Relaxed structures: Ca4N2HBr

In Ca4N2HBr, every N atom was replaced by P or As. Each began in the structure of Ca4N2HBr, and the atoms and the lattice relaxed within its symmetry.

Ca4N2HBr (R-3m), relaxed in LDA (Quantum ESPRESSO):
{"group": "R-3m", "cell": {"a": 3.557, "c": 37.096}, "sites": [["Br", "3b", 0, 0, 0.5], ["Ca", "6c", 0, 0, 0.1081], ["Ca", "6c", 0, 0, 0.3762], ["H", "3a", 0, 0, 0], ["N", "6c", 0, 0, 0.2578]]}

Ca4N2HBr (R-3m), relaxed in SCAN (VASP):
{"group": "R-3m", "cell": {"a": 3.635, "c": 37.961}, "sites": [["Br", "3b", 0, 0, 0.5], ["Ca", "6c", 0, 0, 0.1081], ["Ca", "6c", 0, 0, 0.3768], ["H", "3a", 0, 0, 0], ["N", "6c", 0, 0, 0.2575]]}

Ca4N2HBr (R-3m), relaxed in rMS-RPBEl (VASP):
{"group": "R-3m", "cell": {"a": 3.699, "c": 38.849}, "sites": [["Br", "3b", 0, 0, 0.5], ["Ca", "6c", 0, 0, 0.1078], ["Ca", "6c", 0, 0, 0.3772], ["H", "3a", 0, 0, 0], ["N", "6c", 0, 0, 0.2575]]}

Ca4N2HBr (R-3m), relaxed in PBEsol+D3 (SIESTA):
{"group": "R-3m", "cell": {"a": 3.579, "c": 37.425}, "sites": [["Br", "3b", 0, 0, 0.5], ["Ca", "6c", 0, 0, 0.1081], ["Ca", "6c", 0, 0, 0.3762], ["H", "3a", 0, 0, 0], ["N", "6c", 0, 0, 0.2578]]}

Ca4P2HBr (R-3m), relaxed in PBEsol (VASP):
{"group": "R-3m", "cell": {"a": 4.157, "c": 37.78}, "sites": [["Br", "3b", 0, 0, 0.5], ["Ca", "6c", 0, 0, 0.1124], ["Ca", "6c", 0, 0, 0.3703], ["H", "3a", 0, 0, 0], ["P", "6c", 0, 0, 0.2588]]}

Ca4As2HBr (R-3m), unstable to distortion according to a learned potential, relaxed in PBEsol (VASP):
{"group": "R-3m", "cell": {"a": 4.266, "c": 37.345}, "sites": [["As", "6c", 0, 0, 0.2598], ["Br", "3b", 0, 0, 0.5], ["Ca", "6c", 0, 0, 0.1127], ["Ca", "6c", 0, 0, 0.3683], ["H", "3a", 0, 0, 0]]}

Ca4As2HBr (R-3m), unstable to distortion according to a learned potential, relaxed in LDA (Quantum ESPRESSO):
{"group": "R-3m", "cell": {"a": 4.217, "c": 36.095}, "sites": [["As", "6c", 0, 0, 0.2606], ["Br", "3b", 0, 0, 0.5], ["Ca", "6c", 0, 0, 0.1129], ["Ca", "6c", 0, 0, 0.3669], ["H", "3a", 0, 0, 0]]}

Ca4As2HBr (R-3m), unstable to distortion according to a learned potential, relaxed in SCAN (VASP):
{"group": "R-3m", "cell": {"a": 4.294, "c": 38.145}, "sites": [["As", "6c", 0, 0, 0.2587], ["Br", "3b", 0, 0, 0.5], ["Ca", "6c", 0, 0, 0.1132], ["Ca", "6c", 0, 0, 0.3699], ["H", "3a", 0, 0, 0]]}

Ca4As2HBr (R-3m), unstable to distortion according to a learned potential, relaxed in rMS-RPBEl (VASP):
{"group": "R-3m", "cell": {"a": 4.361, "c": 39.763}, "sites": [["As", "6c", 0, 0, 0.2581], ["Br", "3b", 0, 0, 0.5], ["Ca", "6c", 0, 0, 0.1126], ["Ca", "6c", 0, 0, 0.3715], ["H", "3a", 0, 0, 0]]}

Ca4As2HBr (R-3m), unstable to distortion according to a learned potential, relaxed in PBEsol+D3 (SIESTA):
{"group": "R-3m", "cell": {"a": 4.268, "c": 35.995}, "sites": [["As", "6c", 0, 0, 0.2603], ["Br", "3b", 0, 0, 0.5], ["Ca", "6c", 0, 0, 0.1129], ["Ca", "6c", 0, 0, 0.3668], ["H", "3a", 0, 0, 0]]}
